Relaxed surfaces of Ni2IrZn2 (C2/m)

Miller indices refer to the conventional cell with roughly a = 20.9 Å, b = 5.4 Å, c = 4.3 Å, beta = 91.9°. A slab's termination, or an adsorbate's site, needn't be the most stable one. Unless it was free, the lattice is the bulk crystal's, which may come from another functional.

A (100) slab (4 Ir, 8 Ni and 8 Zn atoms, net moment 3 μB), relaxed in RPBE:
20
Lattice="4.4671 0 0 0 5.4356 0 0 0 22.9077" pbc="T T F"
Zn 0.906 1.363 7.052
Zn 0.906 4.073 7.052
Ni 3.14 0 7.258
Ir 3.14 2.718 7.305
Ir 1.631 0 9.338
Zn 3.868 1.373 9.4
Ni 1.615 2.718 9.4
Zn 3.868 4.062 9.4
Ni 0 0 11.454
Ni 2.234 1.354 11.454
Ni 0 2.718 11.454
Ni 2.234 4.081 11.454
Zn 0.6 1.373 13.508
Ni 2.852 2.718 13.507
Zn 0.6 4.062 13.508
Ir 2.836 0 13.57
Ni 1.328 0 15.65
Ir 1.327 2.718 15.603
Zn 3.561 1.363 15.855
Zn 3.561 4.073 15.855
